Relaxed structures: Imm2 Cu2GeTe3(010) on C2/m Nb2Se(001)

4 cells of Cu2GeTe3(010) on 4 of Nb2Se(001), with [101] along [1-10]; the film is strained by −0.1% and −4.7% in the plane and +2.3% along its normal. The learned potential PET-MAD placed the film on the substrate, for up to three pairs of terminations. DFT then relaxed up to 6 Å on each side of the interface, with the rest of the substrate held and the rest of the film rigid, and the same atoms of each slab alone.

The interface (16 Cu, 8 Ge, 64 Nb, 32 Se and 24 Te atoms), relaxed in r2SCAN+rVV10:
144
Lattice="1.7132 6.9977 0 -13.7055 0 0 0 0 43.2" pbc="T T F"
Se -10.283 1.234 6.606
Se -6.857 1.234 6.606
Se -3.431 1.234 6.606
Se -0.004 1.234 6.606
Nb -11.997 3.225 6.826
Nb -8.57 3.225 6.826
Nb -5.144 3.225 6.826
Nb -1.717 3.225 6.826
Se -10.283 5.236 6.998
Se -6.856 5.236 6.998
Se -3.43 5.236 6.998
Se -0.004 5.236 6.998
Nb -11.994 0.485 8.649
Nb -8.568 0.485 8.649
Nb -5.142 0.485 8.649
Nb -1.715 0.485 8.649
Nb -10.283 2.92 8.869
Nb -6.856 2.92 8.869
Nb -3.43 2.92 8.869
Nb -0.004 2.92 8.869
Nb -11.997 5.219 9.058
Nb -8.57 5.219 9.058
Nb -5.144 5.219 9.058
Nb -1.717 5.219 9.058
Nb -10.279 0.61 10.975
Nb -6.853 0.61 10.975
Nb -3.426 0.61 10.975
Nb 0 0.61 10.975
Nb -11.992 2.841 11.166
Nb -8.566 2.841 11.166
Nb -5.14 2.841 11.166
Nb -1.713 2.841 11.166
Nb -10.279 5.236 11.38
Nb -6.853 5.236 11.38
Nb -3.426 5.236 11.38
Nb 0 5.236 11.38
Se -11.992 0.57 12.965
Se -8.566 0.57 12.965
Se -5.14 0.57 12.965
Se -1.713 0.57 12.965
Se -11.992 4.571 13.369
Se -8.566 4.571 13.369
Se -5.14 4.571 13.369
Se -1.713 4.571 13.369
Nb -10.279 2.57 13.53
Nb -6.853 2.57 13.53
Nb -3.426 2.57 13.53
Nb 0 2.57 13.53
Nb -11.992 3.608 15.816
Nb -8.566 3.608 15.816
Nb -5.14 3.608 15.816
Nb -1.713 3.608 15.816
Se -10.279 1.607 15.976
Se -6.853 1.607 15.976
Se -3.426 1.607 15.976
Se 0 1.607 15.976
Se -10.279 5.608 16.381
Se -6.853 5.608 16.381
Se -3.426 5.608 16.381
Se 0 5.608 16.381
Nb -11.992 0.942 17.966
Nb -8.566 0.942 17.966
Nb -5.14 0.942 17.966
Nb -1.713 0.942 17.966
Nb -10.279 3.337 18.179
Nb -6.853 3.337 18.179
Nb -3.426 3.337 18.179
Nb 0 3.337 18.179
Nb -11.998 5.577 18.366
Nb -8.564 5.574 18.364
Nb -5.132 5.57 18.36
Nb -1.709 5.573 18.375
Nb -10.297 1.035 20.254
Nb -6.812 1.011 20.269
Nb -3.408 1.002 20.33
Nb 0.018 1.037 20.298
Nb -5.108 3.243 20.451
Nb -11.981 3.289 20.478
Nb -8.565 3.277 20.459
Nb -1.716 3.273 20.487
Nb -10.301 5.723 20.64
Nb -6.819 5.7 20.615
Nb -3.408 5.699 20.676
Nb 0.007 5.71 20.693
Se -8.563 0.95 22.192
Se -5.167 1.011 22.32
Se -1.658 0.97 22.311
Se -11.955 1.056 22.299
Nb -6.925 3.02 22.603
Nb -0.024 3.037 22.631
Se -8.566 5.105 22.562
Nb -3.372 2.949 22.658
Nb -10.164 3.023 22.733
Se -5.125 4.91 22.675
Se -11.933 4.966 22.726
Se -1.735 4.985 22.781
Te -8.361 2.828 24.997
Te -3.284 1.282 25.422
Te 0.653 2.68 25.412
Te -5.592 6.359 25.64
Cu -10.632 2.268 25.729
Cu -3.105 6.338 25.989
Cu -0.906 0.823 26.07
Cu -7.333 4.675 26.343
Ge -9.172 5.647 27.59
Ge 0.295 4.07 27.72
Te -11.911 6.296 27.747
Ge -3.641 2.433 27.781
Te -2.29 4.777 27.78
Ge -7.549 0.649 27.889
Te -10.145 1.226 28.02
Te -6.238 3.003 28.004
Cu -0.567 0.61 29.861
Te -3.047 1.094 29.968
Te 0.671 2.813 29.999
Te -9.149 4.646 30.031
Cu -2.736 5.997 29.97
Cu -10.552 2.577 30.12
Cu -6.675 4.295 30.116
Te -5.228 6.333 30.051
Cu -7.463 0.73 32.083
Te -9.944 1.089 32.057
Cu -3.609 2.479 32.083
Te -6.089 2.838 32.057
Cu 0.246 4.229 32.083
Te -2.235 4.588 32.057
Cu -9.605 5.978 32.083
Te -12.085 6.337 32.057
Te -3.149 1.202 34.218
Te 0.706 2.951 34.218
Te -9.145 4.701 34.218
Te -5.29 6.45 34.218
Ge -0.57 0.576 34.312
Ge -10.421 2.325 34.312
Ge -6.566 4.075 34.312
Ge -2.712 5.824 34.312
Cu -7.632 1.115 35.955
Cu -3.777 2.865 35.955
Cu 0.077 4.614 35.955
Cu -9.773 6.363 35.955
Te -10.036 1.284 36.633
Te -6.181 3.033 36.633
Te -2.326 4.783 36.633
Te 1.528 6.532 36.633

The strained slab of Imm2 Cu2GeTe3(010) alone (16 Cu, 8 Ge and 24 Te atoms), relaxed in r2SCAN+rVV10:
48
Lattice="1.7132 6.9977 0 -13.7055 0 0 0 0 25.6" pbc="T T F"
Te -3.171 1.237 7.23
Te 0.684 2.986 7.23
Te -9.167 4.736 7.23
Te -5.313 6.485 7.23
Cu -0.775 1.079 7.918
Cu -10.626 2.829 7.918
Cu -6.771 4.578 7.918
Cu -2.917 6.328 7.918
Ge -7.409 0.568 9.53
Ge -3.554 2.317 9.53
Ge 0.3 4.067 9.53
Ge -9.551 5.816 9.53
Te -9.986 1.194 9.663
Te -6.131 2.944 9.663
Te -2.277 4.693 9.663
Te 1.578 6.443 9.663
Cu -0.603 0.726 11.789
Te -3.082 1.073 11.786
Cu -10.454 2.475 11.789
Te -12.933 2.822 11.786
Cu -6.599 4.224 11.789
Te -9.079 4.572 11.786
Cu -2.744 5.974 11.789
Te -5.224 6.321 11.786
Te -9.936 1.061 13.827
Te -6.081 2.811 13.827
Te -2.227 4.56 13.827
Te -12.078 6.31 13.827
Cu -7.455 0.702 13.853
Cu -3.601 2.451 13.853
Cu 0.254 4.201 13.853
Cu -9.597 5.95 13.853
Te -3.141 1.174 15.988
Te 0.714 2.924 15.988
Te -9.137 4.673 15.988
Te -5.282 6.423 15.988
Ge -0.562 0.548 16.082
Ge -10.413 2.298 16.082
Ge -6.558 4.047 16.082
Ge -2.704 5.796 16.082
Cu -7.624 1.087 17.725
Cu -3.769 2.837 17.725
Cu 0.085 4.586 17.725
Cu -9.765 6.335 17.725
Te -10.028 1.256 18.403
Te -6.173 3.006 18.403
Te -2.318 4.755 18.403
Te 1.536 6.504 18.403
